Relaxed point defects in La2Ti2SiO9 (P21/c)

Each is one defect in a periodic cell, named by the atoms that it adds and removes. Nearby atoms may have rearranged, and its site needn't be the most stable one. Unless it was free, the lattice is the bulk crystal's, which may come from another functional.

Si in place of one O atom (La16O71Si9Ti16, charge +4), loosely relaxed in r2SCAN:
112
Lattice="0.9478 0 -9.8831 0 -11.5822 0 -12.8006 0 -0.0777" pbc="T T T"
O -8.612 -11.04 -9.852
O -0.816 -9.87 -9.864
O -8.605 -8.27 -9.83
La -6.458 -4.224 -9.823
O -7.336 -1.856 -9.707
Si -2.227 -10.641 -9.532
O -8.75 -4.824 -9.42
O 0.028 -2.64 -9.281
Ti -9.844 -9.831 -9.113
O -6.305 -9.125 -9.141
Ti -3.701 -1.948 -9.092
O -6.362 -6.439 -8.904
O 0.089 -5.349 -8.601
O -4.719 -0.641 -8.442
O -11.087 -10.777 -8.273
Ti -7.385 -7.744 -8.323
Ti -1.207 -3.759 -8.331
O -4.812 -3.318 -8.215
O -11.338 -7.544 -7.958
O -2.35 -10.553 -7.901
Si -8.878 -4.795 -7.793
La -11.156 -1.583 -7.779
O -3.66 -7.61 -7.67
La -4.637 -10.038 -7.554
O -2.513 -5.116 -7.486
O -10.313 -4.072 -7.48
O -2.474 -2.452 -7.539
O -8.996 -9.116 -7.392
O -0.958 -7.311 -7.312
O -8.848 -6.4 -7.275
Si 0.502 -6.296 -7.275
La -6.702 -1.589 -7.333
O -7.597 -3.978 -7.213
La -0.246 -9.987 -7.057
Si -2.508 -6.69 -7.009
O -8.996 -0.987 -7.016
O -0.237 -3.286 -6.782
O -6.607 -8.284 -6.678
Ti -3.967 -3.831 -6.579
Ti -9.972 -7.828 -6.518
O -0.27 -0.642 -6.541
O -6.618 -10.952 -6.417
O -4.971 -5.168 -5.968
Ti -1.381 -1.904 -5.899
Ti -7.629 -9.681 -5.742
O -5.072 -2.475 -5.738
O -11.358 -8.838 -5.625
O -2.618 -6.815 -5.398
Si -9.132 -0.956 -5.386
O -4.009 -9.775 -5.187
La -11.39 -4.073 -5.225
La -4.924 -7.382 -5.085
O -2.761 -3.337 -5.051
O -10.544 -1.722 -5.072
O -2.738 -0.623 -5.077
O -9.116 -10.903 -4.948
O -1.311 -9.82 -4.881
O -9.046 -8.156 -4.904
La -6.959 -4.225 -4.86
O -7.851 -1.775 -4.786
Si -2.731 -10.602 -4.604
La -0.515 -7.392 -4.483
O -9.289 -4.882 -4.52
O -0.483 -2.454 -4.318
O -6.784 -9.14 -4.178
O -0.479 -5.119 -4.062
Ti -4.163 -1.958 -4.124
Ti -10.466 -9.612 -3.999
O -6.867 -6.439 -3.962
O -11.547 -10.924 -3.503
Ti -1.63 -3.858 -3.485
O -5.193 -0.637 -3.517
Ti -7.899 -7.715 -3.318
O -5.296 -3.317 -3.278
O -11.607 -8.292 -3.092
O -2.845 -10.6 -2.973
Si -9.363 -4.843 -2.882
La -11.605 -1.64 -2.798
O -4.303 -7.579 -2.708
La -5.1 -10.037 -2.588
O -3.011 -5.147 -2.642
O -2.991 -2.436 -2.563
O -9.31 -9.175 -2.45
O -10.762 -4.067 -2.548
O -1.63 -7.554 -2.426
O -9.323 -6.458 -2.396
La -7.156 -1.586 -2.432
O -8.061 -4.025 -2.338
La -0.686 -10.131 -2.232
Si -3.035 -6.73 -2.157
O -9.443 -1.061 -2.051
O -0.724 -3.382 -1.866
O -7.009 -8.263 -1.72
Ti -4.412 -3.847 -1.662
O -7.091 -10.959 -1.496
Ti -10.664 -7.73 -1.527
O -0.713 -0.732 -1.545
O -11.85 -6.501 -1.015
O -5.442 -5.162 -1.039
Ti -1.853 -2.019 -1.012
Ti -8.091 -9.627 -0.92
O -5.523 -2.472 -0.81
O -11.821 -9.156 -0.623
O -3.091 -6.728 -0.519
Si -9.572 -1.09 -0.433
La -11.847 -4.242 -0.332
O -4.454 -9.803 -0.236
La -5.346 -7.363 -0.13
O -3.225 -3.402 -0.09
O -11 -1.804 -0.108
O -3.188 -0.673 -0.082
La -0.986 -7.552 -0.025

Si in place of one O atom (La16O71Si9Ti16, charge +6), loosely relaxed in r2SCAN:
112
Lattice="0.9478 0 -9.8831 0 -11.5822 0 -12.8006 0 -0.0777" pbc="T T T"
O -0.833 -9.866 -9.866
La -6.543 -4.299 -9.89
O -8.614 -11.1 -9.837
O -8.588 -8.314 -9.788
O -7.403 -1.961 -9.717
Si -2.242 -10.649 -9.551
O -8.996 -4.876 -9.298
O -0.021 -2.558 -9.346
Ti -3.788 -1.945 -9.157
Ti -9.82 -9.856 -9.145
O -6.247 -9.176 -9.129
O -6.325 -6.465 -8.869
O 0.106 -5.298 -8.88
O -4.816 -0.66 -8.496
Ti -1.27 -3.625 -8.377
O -11.14 -10.69 -8.262
Ti -7.306 -7.82 -8.296
O -4.888 -3.333 -8.26
O -11.237 -7.471 -7.975
O -2.351 -10.658 -7.921
La -11.253 -1.428 -7.864
O -2.954 -7.619 -7.811
Si -11.976 -6.044 -7.72
Si -9.022 -5.09 -7.707
O -2.503 -2.363 -7.607
La -4.616 -10.115 -7.546
O -2.497 -4.971 -7.476
O -8.913 -9.29 -7.377
La -6.791 -1.625 -7.357
O -8.696 -6.634 -7.262
O -10.73 -5.053 -7.216
La -0.322 -9.922 -7.051
O -8.081 -3.988 -7.027
O -9.08 -0.985 -7.034
Si -2.254 -6.48 -6.909
O -0.508 -6.578 -6.799
O -0.202 -3.233 -6.849
O -6.497 -8.374 -6.663
Ti -4.033 -3.81 -6.619
O -0.295 -0.562 -6.556
Ti -9.88 -8.033 -6.511
O -6.577 -11.043 -6.381
O -5.02 -5.167 -6.032
Ti -1.422 -1.832 -5.931
O -5.137 -2.472 -5.779
Ti -7.553 -9.752 -5.704
O -11.34 -8.845 -5.634
O -2.58 -6.738 -5.352
Si -9.169 -0.958 -5.399
O -4.002 -9.718 -5.206
La -4.882 -7.355 -5.05
La -11.439 -3.911 -5.107
O -2.792 -3.278 -5.118
O -10.598 -1.687 -5.063
O -2.769 -0.57 -5.136
O -9.097 -10.925 -4.921
O -1.316 -9.771 -4.875
O -8.997 -8.214 -4.898
La -7.021 -4.258 -4.866
O -7.906 -1.814 -4.821
Si -2.741 -10.562 -4.618
O -9.368 -4.969 -4.544
La -0.447 -7.338 -4.393
O -0.54 -2.368 -4.354
Ti -4.221 -1.931 -4.172
O -6.756 -9.163 -4.136
O -0.47 -5.034 -4.095
Ti -10.424 -9.625 -3.973
O -6.867 -6.458 -3.957
O -5.236 -0.612 -3.566
O -11.561 -10.901 -3.505
Ti -1.704 -3.801 -3.546
Ti -7.856 -7.746 -3.272
O -5.342 -3.299 -3.317
O -11.554 -8.294 -3.092
O -2.852 -10.6 -2.99
Si -9.391 -4.893 -2.916
La -11.657 -1.534 -2.78
O -4.31 -7.565 -2.702
O -3.044 -5.115 -2.726
La -5.097 -10.044 -2.552
O -10.779 -4.064 -2.612
O -3.045 -2.407 -2.625
La -7.191 -1.57 -2.484
O -9.283 -9.193 -2.429
O -1.651 -7.542 -2.441
O -8.103 -4.051 -2.374
La -0.707 -10.095 -2.256
O -9.318 -6.468 -2.346
Si -3.048 -6.681 -2.204
O -9.475 -1.073 -2.059
O -0.788 -3.308 -1.947
O -6.976 -8.271 -1.677
Ti -4.472 -3.845 -1.703
O -0.76 -0.675 -1.554
O -7.088 -10.985 -1.487
Ti -10.652 -7.749 -1.502
O -11.882 -6.529 -1.056
O -5.479 -5.169 -1.055
Ti -1.936 -1.956 -1.071
Ti -8.061 -9.647 -0.897
O -5.6 -2.493 -0.857
O -11.808 -9.174 -0.635
O -3.059 -6.627 -0.574
La -11.938 -4.205 -0.544
Si -9.603 -1.137 -0.443
O -4.457 -9.769 -0.212
O -3.267 -0.655 -0.173
La -1.026 -7.581 -0.091
O -3.273 -3.365 -0.147
O -11.058 -1.811 -0.134
La -5.23 -7.343 -0.046

Si in place of one O atom (La16O71Si9Ti16, charge -2), loosely relaxed in r2SCAN:
112
Lattice="0.9478 0 -9.8831 0 -11.5822 0 -12.8006 0 -0.0777" pbc="T T T"
O -8.628 -10.958 -9.862
O -0.844 -9.851 -9.853
O -8.604 -8.233 -9.864
La -6.423 -4.224 -9.792
O -7.359 -1.796 -9.705
Si -2.253 -10.631 -9.551
La -0.008 -7.4 -9.63
O -8.731 -4.786 -9.499
O 0 -2.469 -9.298
O -6.324 -9.144 -9.159
O -0.051 -5.139 -9.058
Ti -10.005 -9.664 -8.962
Ti -3.716 -2.021 -9.03
O -6.409 -6.458 -8.947
Ti -1.165 -3.855 -8.455
O -11.108 -10.927 -8.361
O -4.736 -0.652 -8.413
Ti -7.459 -7.75 -8.325
O -4.825 -3.346 -8.235
O -11.128 -8.277 -8.1
O -2.394 -10.567 -7.919
O -2.566 -5.179 -7.861
Si -8.9 -4.812 -7.88
La -11.189 -1.613 -7.786
La -4.664 -10.025 -7.57
O -3.75 -7.606 -7.608
O -10.327 -4.069 -7.592
O -2.525 -2.452 -7.514
O -8.859 -9.177 -7.397
O -1.089 -7.569 -7.4
O -8.857 -6.429 -7.41
O -7.664 -3.958 -7.253
La -6.662 -1.614 -7.322
La -0.241 -9.966 -7.126
Si -2.454 -6.692 -7.114
O -8.981 -1.037 -7.004
O -0.268 -3.351 -6.836
O -6.587 -8.294 -6.716
O -0.282 -0.66 -6.552
Ti -10.219 -7.738 -6.512
Ti -3.927 -4.057 -6.49
O -6.646 -10.964 -6.447
O -5.336 -5.185 -6.171
Ti -1.409 -1.95 -5.968
O -11.296 -6.44 -5.945
Ti -7.703 -9.661 -5.842
O -5.082 -2.548 -5.709
O -11.365 -9.095 -5.612
Si -9.124 -0.985 -5.381
La -11.371 -4.154 -5.321
O -4.024 -9.756 -5.207
La -5.059 -7.354 -5.139
O -10.534 -1.741 -5.062
O -2.751 -0.585 -5.077
Si -2.703 -5.862 -5.01
O -2.771 -3.216 -5.034
O -9.108 -10.952 -4.93
O -1.32 -9.796 -4.91
O -9.082 -8.226 -4.926
La -6.967 -4.197 -4.86
O -7.842 -1.784 -4.762
Si -2.731 -10.569 -4.616
La -0.343 -7.328 -4.608
O -9.241 -4.768 -4.487
O -0.459 -2.539 -4.393
O -6.806 -9.122 -4.227
Ti -4.155 -1.974 -4.137
Ti -10.464 -9.658 -4.019
O -6.934 -6.434 -3.96
O -0.113 -5.123 -3.791
Ti -1.564 -3.998 -3.579
O -5.213 -0.639 -3.504
O -11.565 -10.931 -3.437
Ti -7.949 -7.764 -3.346
O -5.289 -3.355 -3.266
O -11.576 -8.276 -3.136
O -2.875 -10.533 -2.987
Si -9.345 -4.804 -2.855
La -11.662 -1.637 -2.828
O -4.316 -7.612 -2.683
La -5.147 -10.011 -2.633
O -3.012 -2.438 -2.586
O -9.307 -9.175 -2.453
O -10.696 -3.979 -2.496
O -1.536 -7.584 -2.397
O -9.344 -6.429 -2.424
O -2.946 -5.124 -2.353
La -7.145 -1.591 -2.38
O -8.023 -4.023 -2.291
La -0.7 -9.988 -2.203
Si -2.973 -6.808 -2.181
O -9.452 -1.038 -2.055
O -0.716 -3.309 -1.862
O -7.036 -8.275 -1.739
Ti -4.371 -3.857 -1.657
O -0.753 -0.658 -1.635
O -7.113 -10.959 -1.512
Ti -10.698 -7.733 -1.529
Ti -1.85 -1.976 -1.054
O -5.425 -5.168 -1.007
Ti -8.156 -9.655 -0.887
O -11.798 -6.473 -0.939
O -5.551 -2.481 -0.803
O -11.831 -9.132 -0.683
O -3.11 -6.925 -0.526
La -11.899 -4.185 -0.37
Si -9.594 -0.993 -0.429
O -4.497 -9.806 -0.248
La -5.352 -7.369 -0.146
O -3.247 -3.301 -0.113
O -11.012 -1.738 -0.112
O -3.224 -0.635 -0.129

Si in place of one O atom (La16O71Si9Ti16, charge +3, atomic moments summing to 0.9 μB), loosely relaxed in r2SCAN:
112
Lattice="0.9478 0 -9.8831 0 -11.5822 0 -12.8006 0 -0.0777" pbc="T T T"
O -0.809 -9.875 -9.86
O -8.601 -11.041 -9.825
O -8.574 -8.251 -9.845
La -6.449 -4.229 -9.831
O -7.334 -1.857 -9.707
Si -2.224 -10.635 -9.523
O -8.748 -4.777 -9.443
O 0.021 -2.64 -9.28
O -6.292 -9.12 -9.131
Ti -3.695 -1.945 -9.094
Ti -9.802 -9.807 -9.05
O -6.369 -6.43 -8.912
O 0.07 -5.343 -8.591
O -4.709 -0.639 -8.443
O -11.069 -10.785 -8.258
Ti -7.391 -7.747 -8.304
Ti -1.208 -3.766 -8.332
O -4.806 -3.316 -8.218
O -11.403 -7.583 -8.035
O -2.345 -10.541 -7.894
Si -8.868 -4.775 -7.812
La -11.162 -1.569 -7.788
O -3.688 -7.603 -7.659
La -4.652 -10.034 -7.545
O -2.528 -5.113 -7.48
O -10.306 -4.056 -7.49
O -2.476 -2.448 -7.538
O -8.908 -9.128 -7.422
O -0.997 -7.309 -7.299
O -8.816 -6.371 -7.321
Si 0.495 -6.342 -7.293
La -6.698 -1.571 -7.333
O -7.59 -3.954 -7.226
La -0.211 -9.976 -7.065
Si -2.536 -6.687 -6.996
O -9.001 -1.013 -7.013
O -0.242 -3.284 -6.785
O -6.581 -8.27 -6.669
Ti -3.968 -3.828 -6.58
Ti -10.003 -7.752 -6.516
O -0.272 -0.638 -6.539
O -6.637 -10.949 -6.433
O -4.976 -5.159 -5.967
Ti -1.38 -1.897 -5.901
Ti -7.66 -9.664 -5.765
O -5.069 -2.469 -5.739
O -11.374 -8.852 -5.597
O -2.636 -6.814 -5.386
Si -9.133 -0.969 -5.383
O -3.999 -9.777 -5.18
La -11.4 -4.089 -5.243
La -4.951 -7.383 -5.069
O -2.76 -3.339 -5.051
O -10.544 -1.745 -5.071
O -2.733 -0.624 -5.067
O -9.12 -10.929 -4.945
O -1.303 -9.821 -4.881
La -6.963 -4.238 -4.859
O -9.031 -8.238 -4.842
O -7.854 -1.794 -4.783
Si -2.72 -10.6 -4.595
La -0.508 -7.399 -4.485
O -9.301 -4.891 -4.528
O -0.482 -2.455 -4.32
O -6.751 -9.143 -4.193
O -0.481 -5.12 -4.073
Ti -4.161 -1.96 -4.127
Ti -10.462 -9.605 -4.005
O -6.889 -6.441 -3.98
O -11.546 -10.936 -3.49
Ti -1.626 -3.862 -3.489
O -5.188 -0.644 -3.516
Ti -7.909 -7.752 -3.347
O -5.293 -3.32 -3.28
O -11.617 -8.305 -3.077
O -2.83 -10.593 -2.964
Si -9.369 -4.854 -2.886
La -11.6 -1.626 -2.795
O -4.316 -7.583 -2.705
La -5.114 -10.043 -2.591
O -3.014 -5.149 -2.644
O -10.763 -4.059 -2.561
O -2.991 -2.436 -2.563
O -9.316 -9.186 -2.424
O -1.645 -7.555 -2.442
O -9.329 -6.455 -2.389
O -8.068 -4.022 -2.35
La -7.157 -1.575 -2.431
La -0.652 -10.125 -2.214
Si -3.047 -6.734 -2.159
O -9.442 -1.053 -2.041
O -0.732 -3.383 -1.867
O -6.994 -8.289 -1.721
Ti -4.409 -3.849 -1.665
O -7.09 -10.969 -1.492
Ti -10.661 -7.742 -1.51
O -0.714 -0.734 -1.545
O -11.844 -6.485 -1.021
O -5.438 -5.16 -1.045
Ti -1.856 -2.016 -1.014
Ti -8.086 -9.618 -0.916
O -5.515 -2.47 -0.815
O -11.801 -9.138 -0.591
O -3.104 -6.732 -0.522
Si -9.572 -1.077 -0.421
La -11.856 -4.243 -0.345
O -4.45 -9.803 -0.234
La -5.37 -7.37 -0.132
O -3.223 -3.404 -0.091
O -11.002 -1.797 -0.107
O -3.185 -0.67 -0.073
La -0.971 -7.55 -0.048

Si in place of one O atom (La16O71Si9Ti16, charge +5, atomic moments summing to 0.5 μB), loosely relaxed in r2SCAN:
112
Lattice="0.9478 0 -9.8831 0 -11.5822 0 -12.8006 0 -0.0777" pbc="T T T"
La -6.501 -4.267 -9.861
O -8.612 -11.087 -9.844
O -0.822 -9.847 -9.846
O -8.584 -8.309 -9.8
La -0.041 -7.542 -9.849
O -7.363 -1.921 -9.708
Si -2.23 -10.636 -9.533
O -8.846 -4.87 -9.38
O -0.003 -2.558 -9.305
Ti -9.811 -9.854 -9.127
O -6.26 -9.174 -9.14
Ti -3.752 -1.947 -9.113
O -6.333 -6.466 -8.892
O 0.071 -5.25 -8.734
O -4.773 -0.653 -8.465
Ti -1.25 -3.682 -8.369
O -11.119 -10.715 -8.261
Ti -7.32 -7.801 -8.299
O -4.859 -3.332 -8.231
O -2.349 -10.592 -7.902
O -11.195 -7.336 -7.864
Si -8.966 -5.024 -7.774
La -11.231 -1.465 -7.823
O -3.473 -7.609 -7.694
O -2.496 -2.41 -7.562
La -4.623 -10.071 -7.536
Si -12.033 -5.965 -7.5
O -2.506 -5.051 -7.49
O -8.945 -9.234 -7.376
O -10.611 -4.761 -7.423
O -8.678 -6.574 -7.266
La -6.748 -1.619 -7.344
O -0.776 -7.086 -7.22
O -7.924 -3.98 -7.112
La -0.287 -9.944 -7.04
Si -2.394 -6.619 -6.999
O -9.049 -0.994 -7.024
O -0.209 -3.252 -6.806
O -6.528 -8.368 -6.664
Ti -3.992 -3.832 -6.598
Ti -9.892 -7.955 -6.504
O -0.29 -0.596 -6.542
O -6.583 -11.028 -6.378
O -5.002 -5.167 -5.999
Ti -1.397 -1.881 -5.909
O -5.101 -2.479 -5.756
Ti -7.57 -9.741 -5.707
O -11.331 -8.847 -5.63
O -2.579 -6.764 -5.392
Si -9.155 -0.959 -5.391
O -3.998 -9.755 -5.178
La -4.875 -7.372 -5.075
La -11.416 -3.981 -5.121
O -2.771 -3.315 -5.076
O -10.579 -1.706 -5.069
O -2.748 -0.604 -5.093
O -9.104 -10.921 -4.924
O -1.311 -9.787 -4.868
O -8.997 -8.191 -4.889
La -6.996 -4.256 -4.866
O -7.887 -1.805 -4.806
Si -2.726 -10.589 -4.597
La -0.47 -7.331 -4.499
O -9.334 -4.936 -4.527
O -0.507 -2.408 -4.325
O -6.756 -9.161 -4.146
O -0.471 -5.069 -4.075
Ti -4.191 -1.945 -4.15
Ti -10.44 -9.608 -3.974
O -6.849 -6.455 -3.954
O -11.554 -10.894 -3.484
Ti -1.667 -3.825 -3.497
O -5.215 -0.63 -3.539
Ti -7.864 -7.731 -3.291
O -5.314 -3.318 -3.298
O -11.576 -8.27 -3.094
O -2.836 -10.605 -2.968
Si -9.377 -4.874 -2.892
La -11.645 -1.56 -2.781
O -4.264 -7.579 -2.705
O -3.003 -5.133 -2.657
La -5.084 -10.042 -2.567
O -10.771 -4.07 -2.573
O -3.016 -2.422 -2.589
La -7.176 -1.594 -2.456
O -9.296 -9.183 -2.431
O -1.586 -7.532 -2.427
O -9.312 -6.468 -2.363
O -8.08 -4.045 -2.357
La -0.696 -10.063 -2.234
Si -3 -6.717 -2.164
O -9.465 -1.091 -2.049
O -0.746 -3.326 -1.894
O -6.983 -8.276 -1.696
Ti -4.441 -3.848 -1.684
O -7.088 -10.984 -1.503
Ti -10.657 -7.732 -1.507
O -0.739 -0.676 -1.543
O -11.857 -6.511 -0.996
O -5.453 -5.169 -1.047
Ti -1.893 -1.958 -1.036
Ti -8.064 -9.644 -0.91
O -5.557 -2.485 -0.829
O -11.812 -9.143 -0.602
O -3.049 -6.703 -0.525
La -11.892 -4.218 -0.443
Si -9.583 -1.132 -0.433
O -4.451 -9.789 -0.223
La -5.286 -7.366 -0.104
O -3.244 -3.383 -0.111
O -11.023 -1.825 -0.098
O -3.223 -0.658 -0.118

Si in place of one O atom (La16O71Si9Ti16, charge -1, atomic moments summing to 0.5 μB), loosely relaxed in r2SCAN:
112
Lattice="0.9478 0 -9.8831 0 -11.5822 0 -12.8006 0 -0.0777" pbc="T T T"
O -8.625 -10.963 -9.858
O -8.6 -8.234 -9.859
O -0.839 -9.844 -9.842
La -6.436 -4.227 -9.798
O -7.361 -1.804 -9.707
La 0.024 -7.399 -9.616
Si -2.252 -10.619 -9.548
O -8.74 -4.791 -9.489
O -0.005 -2.464 -9.307
O -6.322 -9.14 -9.157
O -0.034 -5.134 -9.06
Ti -9.997 -9.671 -8.958
Ti -3.723 -2.03 -9.031
O -6.416 -6.457 -8.935
Ti -1.155 -3.856 -8.462
O -11.101 -10.935 -8.367
O -4.741 -0.664 -8.424
Ti -7.462 -7.754 -8.319
O -4.823 -3.356 -8.229
O -11.124 -8.284 -8.087
O -2.395 -10.573 -7.917
O -2.556 -5.189 -7.893
Si -8.898 -4.821 -7.866
La -11.183 -1.621 -7.782
O -3.783 -7.63 -7.658
La -4.669 -10.053 -7.58
O -10.321 -4.072 -7.57
O -2.533 -2.464 -7.505
O -8.853 -9.185 -7.392
O -1.102 -7.56 -7.395
O -8.859 -6.438 -7.4
O -7.646 -3.98 -7.251
La -6.669 -1.617 -7.328
Si -2.495 -6.717 -7.191
La -0.232 -9.977 -7.141
O -8.981 -1.039 -7.001
O -0.276 -3.35 -6.831
O -6.583 -8.298 -6.706
O -0.275 -0.658 -6.554
Ti -10.211 -7.748 -6.502
Ti -3.9 -4.004 -6.506
O -6.647 -10.969 -6.445
O -5.26 -5.176 -6.117
Ti -1.404 -1.936 -5.967
O -11.295 -6.459 -5.913
Ti -7.705 -9.673 -5.838
O -5.07 -2.524 -5.714
O -11.357 -9.113 -5.607
Si -9.123 -0.995 -5.376
La -11.388 -4.16 -5.314
O -4.02 -9.737 -5.208
La -5.062 -7.38 -5.138
Si -2.694 -5.84 -5.077
O -10.534 -1.75 -5.06
O -2.752 -0.568 -5.086
O -2.762 -3.19 -5.017
O -9.101 -10.964 -4.919
O -1.319 -9.776 -4.916
O -9.076 -8.24 -4.921
La -6.956 -4.198 -4.857
O -7.838 -1.796 -4.765
Si -2.728 -10.555 -4.618
La -0.312 -7.404 -4.601
O -9.233 -4.783 -4.506
O -0.47 -2.496 -4.372
O -6.796 -9.124 -4.228
Ti -4.163 -1.949 -4.143
Ti -10.453 -9.674 -4.013
O -6.925 -6.449 -3.973
O -0.284 -5.113 -3.912
Ti -1.594 -3.893 -3.507
O -5.218 -0.625 -3.507
O -11.569 -10.93 -3.427
Ti -7.949 -7.77 -3.345
O -5.28 -3.339 -3.268
O -11.568 -8.285 -3.129
O -2.866 -10.525 -2.988
Si -9.354 -4.818 -2.876
La -11.658 -1.626 -2.828
O -4.28 -7.578 -2.707
La -5.137 -10.016 -2.62
O -10.739 -4.024 -2.55
O -3.003 -2.427 -2.581
O -9.304 -9.183 -2.448
O -1.525 -7.556 -2.39
O -9.338 -6.439 -2.434
La -7.154 -1.588 -2.385
O -2.946 -5.124 -2.339
O -8.051 -4.019 -2.296
La -0.701 -9.988 -2.179
Si -2.959 -6.797 -2.126
O -9.453 -1.037 -2.055
O -0.723 -3.299 -1.88
O -7.031 -8.285 -1.745
Ti -4.38 -3.855 -1.651
O -0.752 -0.65 -1.619
O -7.108 -10.961 -1.504
Ti -10.687 -7.735 -1.522
O -5.434 -5.167 -1.017
Ti -1.872 -1.931 -1.027
Ti -8.156 -9.662 -0.883
O -11.787 -6.467 -0.949
O -5.556 -2.485 -0.801
O -11.827 -9.125 -0.674
O -3.11 -6.939 -0.488
La -11.889 -4.181 -0.374
Si -9.594 -0.996 -0.427
O -4.494 -9.801 -0.25
La -5.381 -7.371 -0.162
O -3.249 -3.296 -0.112
O -11.01 -1.748 -0.116
O -3.218 -0.626 -0.134

Si in place of one La atom (La15O72Si9Ti16, charge +1), loosely relaxed in r2SCAN:
112
Lattice="0.9478 0 -9.8831 0 -11.5822 0 -12.8006 0 -0.0777" pbc="T T T"
O -0.823 -9.888 -9.874
O -8.599 -8.18 -9.888
O -8.605 -10.942 -9.83
La -6.515 -4.207 -9.842
O -10.02 -1.767 -9.814
O -7.316 -1.806 -9.704
Si -2.234 -10.652 -9.556
La -0.004 -7.454 -9.649
O -8.799 -4.673 -9.257
O -6.3 -9.063 -9.191
O 0.013 -2.559 -9.182
Ti -3.643 -2.014 -9.06
Ti -9.983 -9.707 -8.976
O -6.43 -6.367 -8.947
O -0.051 -5.217 -8.947
O -4.651 -0.688 -8.409
O -11.057 -10.95 -8.303
Ti -7.442 -7.719 -8.325
Ti -1.06 -3.92 -8.311
O -4.806 -3.373 -8.207
O -11.131 -8.281 -8.115
O -2.375 -10.578 -7.927
O -3.782 -7.578 -7.667
La -4.652 -10 -7.598
Si -8.895 -4.826 -7.644
La -11.085 -1.685 -7.569
O -2.48 -5.183 -7.476
O -2.421 -2.52 -7.459
O -8.868 -9.092 -7.396
O -1.082 -7.591 -7.391
O -8.832 -6.441 -7.282
La -6.642 -1.56 -7.308
O -10.356 -4.209 -7.158
La -0.21 -10.007 -7.136
Si -2.473 -6.806 -7.059
O -7.639 -3.962 -7.078
O -8.885 -0.973 -6.994
O -6.541 -8.226 -6.724
Ti -10.241 -7.753 -6.563
Ti -3.901 -3.873 -6.575
O 0.135 -3.666 -6.594
O -0.3 -0.744 -6.576
O -6.62 -10.897 -6.479
O -11.446 -6.302 -6.125
O -4.962 -5.152 -5.94
Ti -1.499 -1.831 -5.854
Ti -7.664 -9.588 -5.841
Si -11.521 -4.668 -5.808
O -5.031 -2.494 -5.706
O -11.403 -8.989 -5.622
O -2.602 -6.835 -5.426
Si -9.059 -0.87 -5.37
O -4.015 -9.762 -5.211
La -4.925 -7.35 -5.103
O -10.511 -1.52 -5.089
O -2.777 -0.594 -5.089
O -9.105 -8.172 -4.959
O -2.741 -3.391 -5.02
O -9.042 -10.837 -4.937
O -1.297 -9.834 -4.924
La -6.918 -4.155 -4.814
O -10.254 -4.508 -4.656
O -7.796 -1.694 -4.736
Si -2.724 -10.556 -4.611
La -0.428 -7.349 -4.65
O -0.086 -4.896 -4.416
O -0.643 -2.288 -4.262
O -6.794 -9.049 -4.234
O -6.971 -6.377 -4.081
Ti -10.476 -9.61 -4.017
Ti -4.166 -2.003 -4.046
Ti -1.439 -3.859 -3.569
O -5.184 -0.661 -3.451
O -11.512 -10.93 -3.45
Ti -7.982 -7.685 -3.414
O -5.287 -3.336 -3.229
O -11.655 -8.289 -3.14
Si -9.717 -4.745 -3.083
O -2.857 -10.56 -2.987
La -11.534 -1.738 -2.975
O -8.263 -4.019 -2.801
O -4.257 -7.57 -2.748
O -9.523 -6.366 -2.69
La -5.14 -9.991 -2.645
O -2.92 -5.164 -2.647
O -9.333 -9.104 -2.476
O -1.535 -7.529 -2.471
O -2.977 -2.453 -2.535
La -7.196 -1.54 -2.375
La -0.65 -10.062 -2.213
Si -2.95 -6.766 -2.17
O -10.784 -3.941 -2.2
O -9.472 -1.05 -1.985
O -0.713 -3.427 -1.889
O -7.073 -8.176 -1.772
O -7.138 -10.891 -1.57
Ti -10.742 -7.721 -1.553
Ti -4.327 -3.877 -1.616
O -0.681 -0.773 -1.585
O -5.483 -5.141 -1.057
Ti -1.799 -2.007 -0.981
Ti -8.164 -9.568 -0.927
O -11.816 -6.457 -0.926
O -5.489 -2.488 -0.784
O -11.827 -9.143 -0.684
O -3.109 -6.8 -0.54
Si -9.605 -0.998 -0.356
O -4.473 -9.837 -0.275
La -5.377 -7.347 -0.172
La -11.89 -4.166 -0.234
O -3.171 -0.699 -0.091
O -3.204 -3.454 -0.047
